Relaxed structures: LaIr2B2N

In LaIr2B2N, one Ir atom in 10 was replaced by Rh or Pb. All runs used one cell of 30 atoms, in which the atoms and the lattice relaxed.

LaIr2B2N (I4/mmm), relaxed in r2SCAN+SOC (our DFT code):
{"group": "I4/mmm", "cell": {"a": 3.878, "c": 10.197}, "sites": [["B", "4e", 0, 0, 0.355], ["Ir", "4d", 0, 0.5, 0.25], ["La", "2a", 0, 0, 0], ["N", "2b", 0, 0, 0.5]]}

LaIr2B2N (I4/mmm), relaxed in HSEsol (our DFT code):
{"group": "I4/mmm", "cell": {"a": 3.861, "c": 10.007}, "sites": [["B", "4e", 0, 0, 0.3531], ["Ir", "4d", 0, 0.5, 0.25], ["La", "2a", 0, 0, 0], ["N", "2b", 0, 0, 0.5]]}

Rh substituting for Ir in LaIr2B2N (I4/mmm), 1 in 10, relaxed in r2SCAN (our DFT code):
{"group": "I-4", "cell": {"a": 8.711, "c": 10.103}, "sites": [["B", "4e", 0, 0, 0.1461], ["B", "8g", 0.1, 0.6998, 0.3541], ["B", "8g", 0.1008, 0.7016, 0.646], ["Ir", "2c", 0, 0.5, 0.25], ["Ir", "8g", 0.0996, 0.2, 0.25], ["Ir", "8g", 0.0999, 0.2009, 0.7499], ["La", "2b", 0, 0, 0.5], ["La", "8g", 0.0995, 0.6995, 0.9989], ["N", "2a", 0, 0, 0], ["N", "8g", 0.0997, 0.6993, 0.5002], ["Rh", "2d", 0, 0.5, 0.75]]}

Rh substituting for Ir in LaIr2B2N (I4/mmm), 1 in 10, relaxed in PBEsol (our DFT code):
{"group": "I-4", "cell": {"a": 8.633, "c": 10.102}, "sites": [["B", "4e", 0, 0, 0.1457], ["B", "8g", 0.1, 0.6999, 0.3545], ["B", "8g", 0.1006, 0.7012, 0.6456], ["Ir", "2c", 0, 0.5, 0.25], ["Ir", "8g", 0.0996, 0.2, 0.25], ["Ir", "8g", 0.0999, 0.2009, 0.7499], ["La", "2b", 0, 0, 0.5], ["La", "8g", 0.0996, 0.6996, 0.9991], ["N", "2a", 0, 0, 0], ["N", "8g", 0.0998, 0.6994, 0.5003], ["Rh", "2d", 0, 0.5, 0.75]]}

Rh substituting for Ir in LaIr2B2N (I4/mmm), 1 in 10, relaxed in BEEF-vdW (VASP):
{"group": "I-4", "cell": {"a": 8.782, "c": 10.118}, "sites": [["B", "4e", 0, 0, 0.1454], ["B", "8g", 0.1, 0.6999, 0.3546], ["B", "8g", 0.1009, 0.7017, 0.6453], ["Ir", "2c", 0, 0.5, 0.25], ["Ir", "8g", 0.0996, 0.2, 0.25], ["Ir", "8g", 0.0999, 0.2008, 0.7499], ["La", "2b", 0, 0, 0.5], ["La", "8g", 0.0995, 0.6995, 0.999], ["N", "2a", 0, 0, 0], ["N", "8g", 0.0998, 0.6995, 0.5002], ["Rh", "2d", 0, 0.5, 0.75]]}

Rh substituting for Ir in LaIr2B2N (I4/mmm), 1 in 10, relaxed in r2SCAN+SOC (our DFT code):
{"group": "I-4", "cell": {"a": 8.679, "c": 10.166}, "sites": [["B", "4e", 0, 0, 0.1453], ["B", "8g", 0.0999, 0.6998, 0.3549], ["B", "8g", 0.1008, 0.7016, 0.6453], ["Ir", "2c", 0, 0.5, 0.25], ["Ir", "8g", 0.0997, 0.2001, 0.25], ["Ir", "8g", 0.0999, 0.2007, 0.7499], ["La", "2b", 0, 0, 0.5], ["La", "8g", 0.0995, 0.6995, 0.9989], ["N", "2a", 0, 0, 0], ["N", "8g", 0.0997, 0.6993, 0.5003], ["Rh", "2d", 0, 0.5, 0.75]]}

Rh substituting for Ir in LaIr2B2N (I4/mmm), 1 in 10, relaxed in HSE06 (our DFT code):
{"group": "I-4", "cell": {"a": 8.688, "c": 10.025}, "sites": [["B", "4e", 0, 0, 0.1469], ["B", "8g", 0.0999, 0.6997, 0.3534], ["B", "8g", 0.1008, 0.7015, 0.6469], ["Ir", "2c", 0, 0.5, 0.25], ["Ir", "8g", 0.0996, 0.2, 0.25], ["Ir", "8g", 0.1, 0.2008, 0.7499], ["La", "2b", 0, 0, 0.5], ["La", "8g", 0.0994, 0.6995, 0.9987], ["N", "2a", 0, 0, 0], ["N", "8g", 0.0996, 0.6991, 0.5004], ["Rh", "2d", 0, 0.5, 0.75]]}

Rh substituting for Ir in LaIr2B2N (I4/mmm), 1 in 10, relaxed in HSEsol (our DFT code):
{"group": "I-4", "cell": {"a": 8.632, "c": 9.986}, "sites": [["B", "4e", 0, 0, 0.147], ["B", "8g", 0.0999, 0.6997, 0.3532], ["B", "8g", 0.1006, 0.7013, 0.6471], ["Ir", "2c", 0, 0.5, 0.25], ["Ir", "8g", 0.0996, 0.2, 0.25], ["Ir", "8g", 0.1, 0.2009, 0.7498], ["La", "2b", 0, 0, 0.5], ["La", "8g", 0.0995, 0.6996, 0.9988], ["N", "2a", 0, 0, 0], ["N", "8g", 0.0996, 0.699, 0.5004], ["Rh", "2d", 0, 0.5, 0.75]]}

Pb substituting for Ir in LaIr2B2N (I4/mmm), 1 in 10, relaxed in r2SCAN (our DFT code):
{"group": "I-4", "cell": {"a": 8.693, "c": 10.465}, "sites": [["B", "4e", 0, 0, 0.1415], ["B", "8g", 0.1018, 0.7003, 0.3534], ["B", "8g", 0.1141, 0.7255, 0.6299], ["Ir", "2c", 0, 0.5, 0.25], ["Ir", "8g", 0.098, 0.1988, 0.2513], ["Ir", "8g", 0.0999, 0.2011, 0.7518], ["La", "2b", 0, 0, 0.5], ["La", "8g", 0.0972, 0.7026, 0.0041], ["N", "2a", 0, 0, 0], ["N", "8g", 0.1035, 0.7049, 0.4946], ["Pb", "2d", 0, 0.5, 0.75]]}

Pb substituting for Ir in LaIr2B2N (I4/mmm), 1 in 10, relaxed in PBEsol (our DFT code):
{"group": "I-4", "cell": {"a": 8.625, "c": 10.426}, "sites": [["B", "4e", 0, 0, 0.1416], ["B", "8g", 0.1016, 0.6998, 0.3536], ["B", "8g", 0.113, 0.7252, 0.6308], ["Ir", "2c", 0, 0.5, 0.25], ["Ir", "8g", 0.0975, 0.1989, 0.2508], ["Ir", "8g", 0.1001, 0.2014, 0.7514], ["La", "2b", 0, 0, 0.5], ["La", "8g", 0.0978, 0.7029, 0.0039], ["N", "2a", 0, 0, 0], ["N", "8g", 0.1027, 0.7041, 0.4949], ["Pb", "2d", 0, 0.5, 0.75]]}

Pb substituting for Ir in LaIr2B2N (I4/mmm), 1 in 10, relaxed in BEEF-vdW (VASP):
{"group": "I-4", "cell": {"a": 8.766, "c": 10.484}, "sites": [["B", "4e", 0, 0, 0.1409], ["B", "8g", 0.1014, 0.7001, 0.3538], ["B", "8g", 0.1138, 0.7258, 0.6293], ["Ir", "2c", 0, 0.5, 0.25], ["Ir", "8g", 0.0983, 0.199, 0.2511], ["Ir", "8g", 0.0999, 0.2005, 0.7518], ["La", "2b", 0, 0, 0.5], ["La", "8g", 0.0975, 0.7029, 0.0045], ["N", "2a", 0, 0, 0], ["N", "8g", 0.103, 0.7046, 0.4944], ["Pb", "2d", 0, 0.5, 0.75]]}

Pb substituting for Ir in LaIr2B2N (I4/mmm), 1 in 10, relaxed in r2SCAN+SOC (our DFT code):
{"group": "I-4", "cell": {"a": 8.674, "c": 10.5}, "sites": [["B", "4e", 0, 0, 0.1409], ["B", "8g", 0.1017, 0.7004, 0.3543], ["B", "8g", 0.1142, 0.7258, 0.6298], ["Ir", "2c", 0, 0.5, 0.25], ["Ir", "8g", 0.0979, 0.199, 0.2513], ["Ir", "8g", 0.1001, 0.201, 0.7517], ["La", "2b", 0, 0, 0.5], ["La", "8g", 0.0972, 0.7025, 0.0037], ["N", "2a", 0, 0, 0], ["N", "8g", 0.1032, 0.7043, 0.495], ["Pb", "2d", 0, 0.5, 0.75]]}

Pb substituting for Ir in LaIr2B2N (I4/mmm), 1 in 10, relaxed in HSE06 (our DFT code):
{"group": "I-4", "cell": {"a": 8.652, "c": 10.424}, "sites": [["B", "4e", 0, 0, 0.1417], ["B", "8g", 0.102, 0.7005, 0.3528], ["B", "8g", 0.114, 0.7256, 0.6296], ["Ir", "2c", 0, 0.5, 0.25], ["Ir", "8g", 0.0978, 0.1983, 0.2513], ["Ir", "8g", 0.0997, 0.2021, 0.7518], ["La", "2b", 0, 0, 0.5], ["La", "8g", 0.0972, 0.7029, 0.0051], ["N", "2a", 0, 0, 0], ["N", "8g", 0.1038, 0.7051, 0.4941], ["Pb", "2d", 0, 0.5, 0.75]]}

Pb substituting for Ir in LaIr2B2N (I4/mmm), 1 in 10, relaxed in HSEsol (our DFT code):
{"group": "I-4", "cell": {"a": 8.594, "c": 10.381}, "sites": [["B", "4e", 0, 0, 0.142], ["B", "8g", 0.102, 0.7002, 0.3527], ["B", "8g", 0.1134, 0.7251, 0.6302], ["Ir", "2c", 0, 0.5, 0.25], ["Ir", "8g", 0.0977, 0.1983, 0.251], ["Ir", "8g", 0.0998, 0.2023, 0.7516], ["La", "2b", 0, 0, 0.5], ["La", "8g", 0.0973, 0.7028, 0.0048], ["N", "2a", 0, 0, 0], ["N", "8g", 0.1034, 0.7048, 0.4943], ["Pb", "2d", 0, 0.5, 0.75]]}
